Relaxed surfaces of La3YO6 (Ia-3)

Miller indices refer to the conventional cell with roughly a = 11.2 Å. A slab's termination, or an adsorbate's site, needn't be the most stable one. Unless it was free, the lattice is the bulk crystal's, which may come from another functional.

A (111) slab (36 La, 72 O and 12 Y atoms), relaxed in RPBE:
120
Lattice="16.0074 0 0 8.0037 13.8628 0 0 0 24.3465" pbc="T T F"
O 9.826 3.55 7.974
O 6.165 3.578 7.974
O 8.02 6.735 7.974
O 8.166 0.032 8.278
O 3.949 6.775 8.278
O 11.897 7.056 8.278
O 16.231 6.873 8.404
O 13.844 10.232 8.404
O 17.947 10.62 8.404
O 18.05 3.811 8.483
O 10.283 10.188 8.483
O 19.689 13.726 8.483
La 14.034 7.822 8.721
La 18.224 8.243 8.721
La 15.764 11.661 8.721
La 6.301 1.398 8.799
Y 8.004 4.621 8.771
La 11.646 4.758 8.799
La 6.064 7.707 8.799
La 9.969 1.417 9
La 4.247 4.521 9
La 9.796 7.924 9
Y 16.098 4.707 9.091
Y 12.035 11.43 9.091
Y 19.889 11.588 9.091
La 13.638 0.942 9.173
La 2 1.581 9.173
La 8.373 11.34 9.173
O 15.681 2.316 9.361
O 22.169 12.423 9.361
O 10.172 12.987 9.361
O 13.959 5.41 9.615
O 20.35 9.384 9.615
O 13.713 12.932 9.615
O 4.24 2.098 9.867
O 12.071 2.623 9.867
O 7.7 9.142 9.867
O 7.913 2.51 10.081
O 9.877 5.598 10.081
O 6.221 5.755 10.081
O 14.178 8.226 11.074
O 17.802 8.165 11.074
O 16.042 11.334 11.074
O 16.332 4.709 11.275
O 11.92 11.227 11.275
O 19.77 11.789 11.275
O 13.805 0.904 11.514
O 1.884 1.455 11.514
O 8.322 11.503 11.514
O 10.22 0.947 11.553
O 3.714 4.539 11.553
O 10.077 8.378 11.553
La 15.672 2.431 11.972
La 14.256 5.896 11.955
La 19.781 9.398 11.955
La 13.985 12.431 11.955
La 22.074 12.357 11.972
La 10.277 12.938 11.972
Y 4.002 2.31 12.173
Y 12.006 2.31 12.173
Y 8.004 9.242 12.173
Y 16.007 9.242 12.173
La 8.34 2.19 12.375
La 5.731 5.545 12.375
La 9.941 6.127 12.375
La 18.029 6.052 12.392
La 12.234 9.085 12.392
La 17.758 12.588 12.392
O 4.29 0.082 12.794
O 6.119 3.166 12.832
O 10.206 3.717 12.832
O 13.791 3.674 12.794
O 7.686 6.98 12.832
O 5.93 10.106 12.794
O 12.245 6.694 13.072
O 20.095 7.257 13.072
O 15.683 13.774 13.072
O 15.972 7.15 13.273
O 14.213 10.318 13.273
O 17.837 10.258 13.273
O 16.098 2.111 14.265
O 9.786 12.729 14.265
O 22.138 12.886 14.265
O 11.94 1.998 14.479
O 3.764 2.523 14.479
O 8.307 9.342 14.479
O 18.302 5.552 14.731
O 11.664 9.1 14.731
O 18.056 13.074 14.731
O 8.33 2.305 14.985
O 5.835 5.496 14.985
O 9.846 6.061 14.985
La 6.003 3.04 15.173
La 10.373 3.679 15.173
La 7.634 7.144 15.173
La 3.757 0.1 15.346
La 14.043 3.204 15.346
Y 12.126 6.896 15.256
Y 19.98 7.053 15.256
La 6.212 10.559 15.346
Y 15.917 13.776 15.256
La 17.71 3.223 15.547
La 9.944 10.777 15.547
La 20.369 13.726 15.547
Y 0 0 15.576
La 16.25 6.823 15.626
La 13.791 10.241 15.626
La 17.981 10.662 15.626
O 5.961 0.81 15.863
O 12.325 4.757 15.863
O 14.068 7.863 15.943
O 5.725 8.295 15.863
O 18.171 8.251 15.943
O 15.783 11.611 15.943
O 15.845 4.589 16.068
O 20.118 11.428 16.068
O 12.059 11.709 16.068
O 1.839 1.043 16.372
O 14.185 1.071 16.372
O 7.987 11.749 16.372

A (111) slab with H added as an adsorbate (1 H, 36 La, 72 O and 12 Y atoms, net moment 1 μB), relaxed in RPBE with the first 77 atoms held:
121
Lattice="16.0074 0 0 8.0037 13.8628 0 0 0 24.3465" pbc="T T F"
O 9.826 3.55 6.724
O 6.165 3.578 6.724
O 8.02 6.735 6.724
O 8.166 0.032 7.028
O 3.949 6.775 7.028
O 11.897 7.056 7.028
O 18.05 3.811 7.233
O 16.231 6.873 7.154
O 10.283 10.188 7.233
O 13.844 10.232 7.154
O 17.947 10.62 7.154
O 19.689 13.726 7.233
La 6.301 1.398 7.549
Y 8.004 4.621 7.521
La 11.646 4.758 7.549
La 6.064 7.707 7.549
La 14.034 7.822 7.471
La 18.224 8.243 7.471
La 15.764 11.661 7.471
La 9.969 1.417 7.75
La 4.247 4.521 7.75
Y 16.098 4.707 7.841
La 9.796 7.924 7.75
Y 12.035 11.43 7.841
Y 19.889 11.588 7.841
La 13.638 0.942 7.923
La 2 1.581 7.923
La 8.373 11.34 7.923
O 15.681 2.316 8.111
O 22.169 12.423 8.111
O 10.172 12.987 8.111
O 13.959 5.41 8.365
O 20.35 9.384 8.365
O 13.713 12.932 8.365
O 4.24 2.098 8.617
O 12.071 2.623 8.617
O 7.7 9.142 8.617
O 7.913 2.51 8.831
O 9.877 5.598 8.831
O 6.221 5.755 8.831
O 14.178 8.226 9.824
O 17.802 8.165 9.824
O 16.042 11.334 9.824
O 16.332 4.709 10.025
O 11.92 11.227 10.025
O 19.77 11.789 10.025
O 10.22 0.947 10.303
O 13.805 0.904 10.264
O 1.884 1.455 10.264
O 3.714 4.539 10.303
O 10.077 8.378 10.303
O 8.322 11.503 10.264
La 15.672 2.431 10.722
La 14.256 5.896 10.705
La 19.781 9.398 10.705
La 13.985 12.431 10.705
La 22.074 12.357 10.722
La 10.277 12.938 10.722
Y 4.002 2.31 10.923
Y 12.006 2.31 10.923
Y 8.004 9.242 10.923
Y 16.007 9.242 10.923
La 8.34 2.19 11.125
La 5.731 5.545 11.125
La 9.941 6.127 11.125
La 18.029 6.052 11.142
La 12.234 9.085 11.142
La 17.758 12.588 11.142
O 4.29 0.082 11.544
O 13.791 3.674 11.544
O 5.93 10.106 11.544
O 6.119 3.166 11.582
O 10.206 3.717 11.582
O 7.686 6.98 11.582
O 12.245 6.694 11.822
O 20.095 7.257 11.822
O 15.683 13.774 11.822
O 15.983 7.153 12.022
O 14.228 10.318 12.029
O 17.843 10.26 12.026
O 16.111 2.095 13.024
O 22.205 12.86 13.037
O 9.727 12.698 13.064
O 11.951 1.987 13.227
O 3.762 2.525 13.232
O 8.297 9.395 13.235
O 18.303 5.544 13.48
O 11.653 9.135 13.455
O 18.073 13.074 13.485
O 8.325 2.29 13.729
O 9.823 6.02 13.66
O 5.84 5.502 13.758
La 6.011 3.045 13.929
La 10.355 3.682 13.922
Y 12.092 6.903 14.041
Y 19.981 7.035 14.003
La 7.672 7.132 13.956
La 6.168 10.499 14.027
Y 15.922 13.785 14.004
La 3.756 0.105 14.091
La 14.025 3.236 14.092
Y 16.035 0.124 14.242
La 17.735 3.266 14.308
La 10.062 10.664 14.284
La 20.388 13.73 14.279
La 16.24 6.834 14.369
La 13.833 10.241 14.378
La 17.987 10.657 14.371
O 5.955 0.8 14.599
O 12.318 4.769 14.597
O 5.7 8.32 14.551
O 14.065 7.867 14.654
O 18.169 8.254 14.685
O 15.802 11.606 14.696
O 15.845 4.594 14.801
O 20.153 11.411 14.781
O 12.079 11.705 14.779
O 1.838 1.072 15.121
O 14.2 1.084 15.103
O 7.969 11.826 15.409
H 7.872 11.848 16.374

A (111) slab with H added as an adsorbate (1 H, 36 La, 72 O and 12 Y atoms, net moment 0.9 μB), relaxed in RPBE with the first 77 atoms held:
121
Lattice="16.0074 0 0 8.0037 13.8628 0 0 0 24.3465" pbc="T T F"
O 9.826 3.55 6.724
O 6.165 3.578 6.724
O 8.02 6.735 6.724
O 8.166 0.032 7.028
O 3.949 6.775 7.028
O 11.897 7.056 7.028
O 18.05 3.811 7.233
O 16.231 6.873 7.154
O 10.283 10.188 7.233
O 13.844 10.232 7.154
O 17.947 10.62 7.154
O 19.689 13.726 7.233
La 6.301 1.398 7.549
Y 8.004 4.621 7.521
La 11.646 4.758 7.549
La 6.064 7.707 7.549
La 14.034 7.822 7.471
La 18.224 8.243 7.471
La 15.764 11.661 7.471
La 9.969 1.417 7.75
La 4.247 4.521 7.75
Y 16.098 4.707 7.841
La 9.796 7.924 7.75
Y 12.035 11.43 7.841
Y 19.889 11.588 7.841
La 13.638 0.942 7.923
La 2 1.581 7.923
La 8.373 11.34 7.923
O 15.681 2.316 8.111
O 22.169 12.423 8.111
O 10.172 12.987 8.111
O 13.959 5.41 8.365
O 20.35 9.384 8.365
O 13.713 12.932 8.365
O 4.24 2.098 8.617
O 12.071 2.623 8.617
O 7.7 9.142 8.617
O 7.913 2.51 8.831
O 9.877 5.598 8.831
O 6.221 5.755 8.831
O 14.178 8.226 9.824
O 17.802 8.165 9.824
O 16.042 11.334 9.824
O 16.332 4.709 10.025
O 11.92 11.227 10.025
O 19.77 11.789 10.025
O 10.22 0.947 10.303
O 13.805 0.904 10.264
O 1.884 1.455 10.264
O 3.714 4.539 10.303
O 10.077 8.378 10.303
O 8.322 11.503 10.264
La 15.672 2.431 10.722
La 14.256 5.896 10.705
La 19.781 9.398 10.705
La 13.985 12.431 10.705
La 22.074 12.357 10.722
La 10.277 12.938 10.722
Y 4.002 2.31 10.923
Y 12.006 2.31 10.923
Y 8.004 9.242 10.923
Y 16.007 9.242 10.923
La 8.34 2.19 11.125
La 5.731 5.545 11.125
La 9.941 6.127 11.125
La 18.029 6.052 11.142
La 12.234 9.085 11.142
La 17.758 12.588 11.142
O 4.29 0.082 11.544
O 13.791 3.674 11.544
O 5.93 10.106 11.544
O 6.119 3.166 11.582
O 10.206 3.717 11.582
O 7.686 6.98 11.582
O 12.245 6.694 11.822
O 20.095 7.257 11.822
O 15.683 13.774 11.822
O 15.974 7.154 12.028
O 14.213 10.323 12.026
O 17.833 10.265 12.031
O 16.11 2.125 13.022
O 9.802 12.739 13.025
O 22.147 12.894 13.023
O 11.931 1.992 13.243
O 8.32 9.342 13.238
O 3.82 2.488 13.279
O 18.301 5.527 13.476
O 11.669 9.12 13.489
O 18.065 13.089 13.479
O 8.246 2.275 13.68
O 5.843 5.47 13.685
O 9.863 6.068 13.709
La 6.017 3.157 13.932
La 10.354 3.689 13.948
La 7.654 7.133 13.936
Y 12.115 6.896 14.003
Y 19.974 7.042 14.013
Y 16.05 13.759 13.99
La 3.654 0.095 14.056
La 14.031 3.207 14.087
La 6.211 10.546 14.084
La 17.707 3.251 14.32
La 9.941 10.757 14.317
La 20.373 13.737 14.323
Y 23.983 13.858 14.318
La 16.235 6.822 14.377
La 13.787 10.248 14.367
La 17.995 10.628 14.382
O 12.319 4.759 14.581
O 5.723 8.278 14.579
O 14.072 7.878 14.683
O 18.173 8.244 14.68
O 15.796 11.635 14.677
O 15.842 4.589 14.821
O 20.113 11.415 14.792
O 12.062 11.751 14.81
O 6.017 0.75 15.013
O 1.836 1.022 15.106
O 14.191 1.072 15.124
O 7.987 11.746 15.111
H 5.991 0.554 15.964

A (111) slab with OH added as an adsorbate (1 H, 36 La, 73 O and 12 Y atoms, net moment 0.8 μB), relaxed in r2SCAN with the first 62 atoms held:
122
Lattice="15.8277 0 0 7.9138 13.7071 0 0 0 24.2391" pbc="T T F"
O 6.09 3.542 6.717
O 9.715 3.502 6.717
O 7.937 6.662 6.717
O 8.08 0.024 7.028
O 3.894 6.698 7.028
O 11.767 6.985 7.028
O 17.841 3.766 7.22
O 16.053 6.785 7.163
O 10.169 10.081 7.22
O 13.677 10.12 7.163
O 17.753 10.51 7.163
O 19.474 13.567 7.22
La 6.223 1.377 7.521
Y 7.914 4.569 7.523
La 11.524 4.701 7.521
La 5.994 7.629 7.521
La 13.879 7.742 7.463
La 18.011 8.149 7.463
La 15.593 11.524 7.463
La 9.857 1.402 7.742
La 4.199 4.47 7.742
La 9.685 7.835 7.742
Y 15.91 4.641 7.824
Y 11.892 11.315 7.824
Y 19.681 11.458 7.824
La 13.49 0.943 7.893
La 1.985 1.553 7.893
La 8.266 11.211 7.893
O 15.512 2.297 8.101
O 21.91 12.285 8.101
O 10.061 12.832 8.101
O 13.799 5.343 8.342
O 20.129 9.279 8.342
O 13.555 12.792 8.342
O 4.19 2.064 8.592
O 11.946 2.597 8.592
O 7.606 9.047 8.592
O 7.82 2.503 8.789
O 9.751 5.521 8.789
O 6.171 5.684 8.789
O 14.018 8.138 9.79
O 17.598 8.071 9.79
O 15.866 11.205 9.79
O 16.145 4.641 9.989
O 11.774 11.112 9.989
O 19.564 11.661 9.989
O 10.111 0.944 10.233
O 13.643 0.9 10.218
O 1.872 1.441 10.218
O 3.676 4.479 10.233
O 9.955 8.284 10.233
O 8.226 11.365 10.218
La 15.507 2.393 10.675
La 14.089 5.825 10.667
La 19.566 9.289 10.667
La 21.83 12.233 10.675
La 13.828 12.3 10.667
La 10.147 12.789 10.675
Y 3.957 2.285 10.87
Y 11.871 2.285 10.87
Y 7.914 9.138 10.87
Y 15.828 9.138 10.87
La 17.839 5.985 11.041
La 8.196 2.195 11.089
La 5.689 5.5 11.062
La 9.823 6.041 11.059
La 12.087 8.986 11.07
La 17.564 12.465 11.079
O 4.237 0.074 11.498
O 13.623 3.629 11.503
O 10.088 3.663 11.531
O 7.635 6.94 11.496
O 5.868 9.992 11.505
O 6.017 3.118 11.551
O 12.086 6.622 11.745
O 19.881 7.128 11.793
O 15.512 13.644 11.755
O 15.756 7.102 11.942
O 17.631 10.14 11.957
O 14.05 10.208 11.954
O 9.645 12.601 12.949
O 15.901 2.073 12.964
O 21.879 12.739 12.952
O 11.801 1.957 13.147
O 3.68 2.487 13.11
O 8.214 9.257 13.143
O 17.971 5.489 13.281
O 11.517 8.997 13.407
O 17.848 12.927 13.414
O 5.937 5.456 13.482
O 9.763 5.992 13.644
O 8.228 2.277 13.676
La 10.246 3.611 13.849
La 7.581 7.067 13.831
La 5.807 3.098 13.928
Y 11.955 6.809 13.906
Y 15.732 13.685 13.919
La 3.702 0.117 13.98
La 13.917 3.159 13.987
Y 3.962 6.704 14.029
La 6.116 10.402 13.989
Y 15.832 0.035 14.192
La 9.812 10.661 14.216
La 20.126 13.568 14.215
La 17.631 3.289 14.33
La 16.072 6.751 14.255
La 13.637 10.129 14.276
La 17.767 10.506 14.272
O 5.878 0.814 14.509
O 12.196 4.708 14.501
O 5.63 8.127 14.529
O 13.896 7.778 14.568
O 17.991 8.097 14.589
O 15.603 11.483 14.567
O 15.666 4.572 14.737
O 19.86 11.264 14.695
O 11.934 11.573 14.689
O 1.826 1.035 15.019
O 14.013 1.057 15.028
O 7.872 11.606 15.005
O 3.903 4.612 15.365
H 4.025 4.651 16.319

A (111) slab with OH added as an adsorbate (1 H, 36 La, 73 O and 12 Y atoms, net moment 0.8 μB), relaxed in r2SCAN with the first 62 atoms held:
122
Lattice="15.8277 0 0 7.9138 13.7071 0 0 0 24.2391" pbc="T T F"
O 6.09 3.542 6.717
O 9.715 3.502 6.717
O 7.937 6.662 6.717
O 8.08 0.024 7.028
O 3.894 6.698 7.028
O 11.767 6.985 7.028
O 17.841 3.766 7.22
O 16.053 6.785 7.163
O 10.169 10.081 7.22
O 13.677 10.12 7.163
O 17.753 10.51 7.163
O 19.474 13.567 7.22
La 6.223 1.377 7.521
Y 7.914 4.569 7.523
La 11.524 4.701 7.521
La 5.994 7.629 7.521
La 13.879 7.742 7.463
La 18.011 8.149 7.463
La 15.593 11.524 7.463
La 9.857 1.402 7.742
La 4.199 4.47 7.742
La 9.685 7.835 7.742
Y 15.91 4.641 7.824
Y 11.892 11.315 7.824
Y 19.681 11.458 7.824
La 13.49 0.943 7.893
La 1.985 1.553 7.893
La 8.266 11.211 7.893
O 15.512 2.297 8.101
O 21.91 12.285 8.101
O 10.061 12.832 8.101
O 13.799 5.343 8.342
O 20.129 9.279 8.342
O 13.555 12.792 8.342
O 4.19 2.064 8.592
O 11.946 2.597 8.592
O 7.606 9.047 8.592
O 7.82 2.503 8.789
O 9.751 5.521 8.789
O 6.171 5.684 8.789
O 14.018 8.138 9.79
O 17.598 8.071 9.79
O 15.866 11.205 9.79
O 16.145 4.641 9.989
O 11.774 11.112 9.989
O 19.564 11.661 9.989
O 10.111 0.944 10.233
O 13.643 0.9 10.218
O 1.872 1.441 10.218
O 3.676 4.479 10.233
O 9.955 8.284 10.233
O 8.226 11.365 10.218
La 15.507 2.393 10.675
La 14.089 5.825 10.667
La 19.566 9.289 10.667
La 21.83 12.233 10.675
La 13.828 12.3 10.667
La 10.147 12.789 10.675
Y 3.957 2.285 10.87
Y 11.871 2.285 10.87
Y 7.914 9.138 10.87
Y 15.828 9.138 10.87
La 8.236 2.175 11.069
La 5.679 5.488 11.069
La 9.827 6.045 11.069
La 17.827 5.978 11.064
La 12.091 8.987 11.063
La 17.565 12.449 11.064
O 4.24 0.096 11.502
O 13.625 3.624 11.502
O 5.877 9.988 11.502
O 6.063 3.146 11.553
O 10.073 3.678 11.552
O 7.606 6.884 11.552
O 12.127 6.635 11.729
O 19.847 7.185 11.729
O 15.51 13.595 11.729
O 15.787 7.079 11.952
O 17.631 10.133 11.952
O 14.064 10.203 11.952
O 15.902 2.058 12.945
O 9.658 12.613 12.945
O 21.922 12.744 12.945
O 11.788 1.955 13.158
O 3.712 2.52 13.156
O 8.241 9.232 13.157
O 18.073 5.504 13.399
O 11.558 9.011 13.399
O 17.853 12.9 13.4
O 8.269 2.147 13.525
O 5.638 5.472 13.526
O 9.834 6.088 13.525
La 6.069 3.092 13.921
La 10.116 3.709 13.921
Y 11.964 6.813 13.885
La 7.558 6.906 13.921
Y 19.774 6.954 13.886
Y 15.746 13.648 13.885
La 3.738 0.152 13.981
La 13.827 3.162 13.982
La 6.177 10.394 13.981
Y 0 0 14.202
La 17.517 3.195 14.189
La 9.836 10.646 14.189
La 20.13 13.573 14.189
La 16.065 6.756 14.276
La 13.647 10.124 14.276
La 17.772 10.534 14.276
O 5.923 0.833 14.531
O 12.145 4.713 14.531
O 5.674 8.162 14.531
O 13.922 7.784 14.581
O 17.954 8.164 14.581
O 15.609 11.466 14.581
O 15.634 4.561 14.665
O 19.889 11.261 14.665
O 11.96 11.594 14.664
O 1.822 1.045 15.014
O 14.012 1.055 15.015
O 7.908 11.607 15.015
O 7.915 4.571 15.19
H 7.904 4.564 16.15

A (111) slab with OH added as an adsorbate (1 H, 36 La, 73 O and 12 Y atoms, net moment 1 μB), relaxed in r2SCAN with the first 62 atoms held:
122
Lattice="15.8277 0 0 7.9138 13.7071 0 0 0 24.2391" pbc="T T F"
O 6.09 3.542 6.717
O 9.715 3.502 6.717
O 7.937 6.662 6.717
O 8.08 0.024 7.028
O 3.894 6.698 7.028
O 11.767 6.985 7.028
O 17.841 3.766 7.22
O 16.053 6.785 7.163
O 10.169 10.081 7.22
O 13.677 10.12 7.163
O 17.753 10.51 7.163
O 19.474 13.567 7.22
La 6.223 1.377 7.521
Y 7.914 4.569 7.523
La 11.524 4.701 7.521
La 5.994 7.629 7.521
La 13.879 7.742 7.463
La 18.011 8.149 7.463
La 15.593 11.524 7.463
La 9.857 1.402 7.742
La 4.199 4.47 7.742
La 9.685 7.835 7.742
Y 15.91 4.641 7.824
Y 11.892 11.315 7.824
Y 19.681 11.458 7.824
La 13.49 0.943 7.893
La 1.985 1.553 7.893
La 8.266 11.211 7.893
O 15.512 2.297 8.101
O 21.91 12.285 8.101
O 10.061 12.832 8.101
O 13.799 5.343 8.342
O 20.129 9.279 8.342
O 13.555 12.792 8.342
O 4.19 2.064 8.592
O 11.946 2.597 8.592
O 7.606 9.047 8.592
O 7.82 2.503 8.789
O 9.751 5.521 8.789
O 6.171 5.684 8.789
O 14.018 8.138 9.79
O 17.598 8.071 9.79
O 15.866 11.205 9.79
O 16.145 4.641 9.989
O 11.774 11.112 9.989
O 19.564 11.661 9.989
O 10.111 0.944 10.233
O 13.643 0.9 10.218
O 1.872 1.441 10.218
O 3.676 4.479 10.233
O 9.955 8.284 10.233
O 8.226 11.365 10.218
La 15.507 2.393 10.675
La 14.089 5.825 10.667
La 19.566 9.289 10.667
La 21.83 12.233 10.675
La 13.828 12.3 10.667
La 10.147 12.789 10.675
Y 3.957 2.285 10.87
Y 11.871 2.285 10.87
Y 7.914 9.138 10.87
Y 15.828 9.138 10.87
La 8.236 2.199 11.04
La 5.701 5.475 11.04
La 9.806 6.033 11.04
La 17.829 5.984 11.089
La 12.095 8.982 11.089
La 17.559 12.449 11.088
O 4.238 0.087 11.514
O 6.026 3.116 11.514
O 13.633 3.626 11.514
O 10.116 3.66 11.513
O 7.601 6.93 11.513
O 5.871 9.994 11.514
O 12.047 6.588 11.693
O 19.929 7.138 11.692
O 15.51 13.688 11.693
O 15.822 7.08 11.946
O 14.048 10.172 11.946
O 17.613 10.163 11.945
O 15.914 2.073 12.957
O 9.667 12.598 12.957
O 21.905 12.746 12.957
O 11.81 1.955 13.144
O 3.703 2.503 13.145
O 8.23 9.25 13.144
O 18.168 5.452 13.424
O 11.468 8.957 13.422
O 17.851 13.002 13.424
O 8.199 2.333 13.612
O 5.838 5.441 13.612
O 9.709 5.933 13.612
La 5.905 3.047 13.839
La 10.238 3.59 13.839
La 7.603 7.072 13.839
Y 7.823 0.018 13.857
Y 11.903 6.765 13.858
Y 4.024 6.923 13.857
La 3.73 0.09 13.997
La 13.885 3.182 13.997
La 6.129 10.433 13.997
Y 0.001 0 14.205
La 17.51 3.217 14.22
La 9.859 10.643 14.22
La 20.116 13.555 14.22
La 16.067 6.873 14.312
O 13.839 7.623 14.295
O 18.136 8.171 14.286
La 13.746 10.063 14.311
La 17.67 10.479 14.31
O 15.511 11.618 14.29
O 5.89 0.846 14.541
O 12.152 4.676 14.541
O 5.705 8.185 14.542
O 15.67 4.6 14.687
O 19.837 11.268 14.687
O 11.977 11.546 14.689
O 1.827 1.037 15.021
O 14.019 1.062 15.021
O 7.898 11.61 15.02
O 15.832 9.138 15.642
H 15.822 9.14 16.602

A (111) slab with OH added as an adsorbate (1 H, 36 La, 73 O and 12 Y atoms, net moment 1 μB), relaxed in r2SCAN with the first 62 atoms held:
122
Lattice="15.8277 0 0 7.9138 13.7071 0 0 0 24.2391" pbc="T T F"
O 6.09 3.542 6.717
O 9.715 3.502 6.717
O 7.937 6.662 6.717
O 8.08 0.024 7.028
O 3.894 6.698 7.028
O 11.767 6.985 7.028
O 17.841 3.766 7.22
O 16.053 6.785 7.163
O 10.169 10.081 7.22
O 13.677 10.12 7.163
O 17.753 10.51 7.163
O 19.474 13.567 7.22
La 6.223 1.377 7.521
Y 7.914 4.569 7.523
La 11.524 4.701 7.521
La 5.994 7.629 7.521
La 13.879 7.742 7.463
La 18.011 8.149 7.463
La 15.593 11.524 7.463
La 9.857 1.402 7.742
La 4.199 4.47 7.742
La 9.685 7.835 7.742
Y 15.91 4.641 7.824
Y 11.892 11.315 7.824
Y 19.681 11.458 7.824
La 13.49 0.943 7.893
La 1.985 1.553 7.893
La 8.266 11.211 7.893
O 15.512 2.297 8.101
O 21.91 12.285 8.101
O 10.061 12.832 8.101
O 13.799 5.343 8.342
O 20.129 9.279 8.342
O 13.555 12.792 8.342
O 4.19 2.064 8.592
O 11.946 2.597 8.592
O 7.606 9.047 8.592
O 7.82 2.503 8.789
O 9.751 5.521 8.789
O 6.171 5.684 8.789
O 14.018 8.138 9.79
O 17.598 8.071 9.79
O 15.866 11.205 9.79
O 16.145 4.641 9.989
O 11.774 11.112 9.989
O 19.564 11.661 9.989
O 10.111 0.944 10.233
O 13.643 0.9 10.218
O 1.872 1.441 10.218
O 3.676 4.479 10.233
O 9.955 8.284 10.233
O 8.226 11.365 10.218
La 15.507 2.393 10.675
La 14.089 5.825 10.667
La 19.566 9.289 10.667
La 21.83 12.233 10.675
La 13.828 12.3 10.667
La 10.147 12.789 10.675
Y 3.957 2.285 10.87
Y 11.871 2.285 10.87
Y 7.914 9.138 10.87
Y 15.828 9.138 10.87
La 8.23 2.181 11.063
La 5.644 5.502 11.069
La 9.821 6.039 11.057
La 12.093 8.987 11.064
La 17.564 12.451 11.065
La 17.74 5.911 11.152
O 4.236 0.088 11.512
O 6.033 3.135 11.531
O 13.597 3.613 11.477
O 10.101 3.662 11.539
O 7.6 6.896 11.525
O 5.877 9.978 11.5
O 12.087 6.605 11.738
O 19.825 7.146 11.807
O 15.509 13.646 11.75
O 17.657 10.164 11.946
O 15.786 7.232 11.987
O 14.034 10.221 11.952
O 16.126 4.588 12.749
O 15.847 1.818 12.924
O 9.673 12.519 12.953
O 21.869 12.705 12.971
O 3.702 2.488 13.148
O 8.215 9.196 13.15
O 11.851 1.982 13.161
O 11.543 8.97 13.399
O 17.855 12.948 13.404
O 8.235 2.286 13.648
O 5.754 5.442 13.646
O 18.122 5.45 13.584
O 9.76 5.969 13.666
La 7.56 7.041 13.847
La 5.921 3.015 13.851
La 13.914 3.119 13.928
La 10.273 3.615 13.852
Y 11.978 6.799 13.903
Y 15.744 13.638 13.913
La 3.724 0.051 13.997
Y 19.755 6.971 13.964
La 6.129 10.413 13.998
La 17.482 3.084 14.119
La 9.837 10.601 14.228
Y 7.893 13.642 14.223
La 20.118 13.551 14.233
La 16.034 6.699 14.252
La 13.654 10.101 14.271
La 17.753 10.524 14.264
O 5.897 0.804 14.519
O 12.262 4.682 14.477
O 13.914 7.71 14.593
O 17.891 8.133 14.558
O 5.648 8.171 14.556
O 15.591 11.494 14.565
O 19.868 11.268 14.723
O 11.946 11.54 14.724
O 1.819 0.959 15
O 14.012 1.066 15.026
O 7.88 11.539 15.035
O 15.71 4.403 15.467
H 15.505 4.314 16.402

A (111) slab with OH added as an adsorbate (1 H, 36 La, 73 O and 12 Y atoms, net moment 1 μB), relaxed in HSE06+D4 with the first 62 atoms held:
122
Lattice="15.8277 0 0 7.9138 13.7071 0 0 0 24.2391" pbc="T T F"
O 6.09 3.542 6.717
O 9.715 3.502 6.717
O 7.937 6.662 6.717
O 8.08 0.024 7.028
O 3.894 6.698 7.028
O 11.767 6.985 7.028
O 17.841 3.766 7.22
O 16.053 6.785 7.163
O 10.169 10.081 7.22
O 13.677 10.12 7.163
O 17.753 10.51 7.163
O 19.474 13.567 7.22
La 6.223 1.377 7.521
Y 7.914 4.569 7.523
La 11.524 4.701 7.521
La 5.994 7.629 7.521
La 13.879 7.742 7.463
La 18.011 8.149 7.463
La 15.593 11.524 7.463
La 9.857 1.402 7.742
La 4.199 4.47 7.742
La 9.685 7.835 7.742
Y 15.91 4.641 7.824
Y 11.892 11.315 7.824
Y 19.681 11.458 7.824
La 13.49 0.943 7.893
La 1.985 1.553 7.893
La 8.266 11.211 7.893
O 15.512 2.297 8.101
O 21.91 12.285 8.101
O 10.061 12.832 8.101
O 13.799 5.343 8.342
O 20.129 9.279 8.342
O 13.555 12.792 8.342
O 4.19 2.064 8.592
O 11.946 2.597 8.592
O 7.606 9.047 8.592
O 7.82 2.503 8.789
O 9.751 5.521 8.789
O 6.171 5.684 8.789
O 14.018 8.138 9.79
O 17.598 8.071 9.79
O 15.866 11.205 9.79
O 16.145 4.641 9.989
O 11.774 11.112 9.989
O 19.564 11.661 9.989
O 10.111 0.944 10.233
O 13.643 0.9 10.218
O 1.872 1.441 10.218
O 3.676 4.479 10.233
O 9.955 8.284 10.233
O 8.226 11.365 10.218
La 15.507 2.393 10.675
La 14.089 5.825 10.667
La 19.566 9.289 10.667
La 21.83 12.233 10.675
La 13.828 12.3 10.667
La 10.147 12.789 10.675
Y 3.957 2.285 10.87
Y 11.871 2.285 10.87
Y 7.914 9.138 10.87
Y 15.828 9.138 10.87
La 5.703 5.484 11.017
La 17.846 5.994 11.029
La 9.833 6.05 11.03
La 12.088 8.985 11.033
La 17.554 12.481 11.007
La 8.205 2.204 11.061
O 4.235 0.07 11.493
O 6.021 3.119 11.519
O 13.624 3.627 11.487
O 10.088 3.668 11.501
O 7.643 6.937 11.467
O 5.856 9.995 11.499
O 12.09 6.622 11.704
O 15.512 13.658 11.697
O 19.906 7.108 11.757
O 15.749 7.095 11.937
O 14.055 10.21 11.926
O 17.628 10.128 11.956
O 15.908 2.088 12.933
O 9.637 12.621 12.919
O 21.889 12.74 12.919
O 11.79 1.963 13.118
O 3.671 2.508 13.069
O 8.203 9.254 13.112
O 17.963 5.622 13.3
O 11.518 9.007 13.338
O 17.834 12.915 13.341
O 5.962 5.45 13.434
O 8.222 2.287 13.626
O 9.766 5.996 13.597
La 10.249 3.632 13.795
La 7.611 7.077 13.774
Y 7.786 0.001 13.855
La 3.694 0.119 13.944
La 5.82 3.079 13.87
La 13.895 3.146 13.937
Y 11.953 6.817 13.856
Y 4.099 6.614 13.967
La 6.113 10.399 13.964
La 9.806 10.675 14.144
Y 15.835 0.035 14.166
La 15.947 6.681 14.213
La 13.607 10.143 14.212
La 17.732 10.694 14.186
La 20.157 13.58 14.153
La 17.617 3.264 14.257
O 5.866 0.827 14.44
O 12.199 4.715 14.426
O 13.879 7.774 14.529
O 5.648 8.106 14.489
O 15.579 11.54 14.516
O 18.062 8.067 14.641
O 11.912 11.588 14.622
O 15.64 4.557 14.659
O 19.856 11.299 14.654
O 7.865 11.605 14.941
O 1.822 1.067 14.967
O 14.014 1.053 14.969
O 3.95 4.569 15.299
H 4.051 4.618 16.249
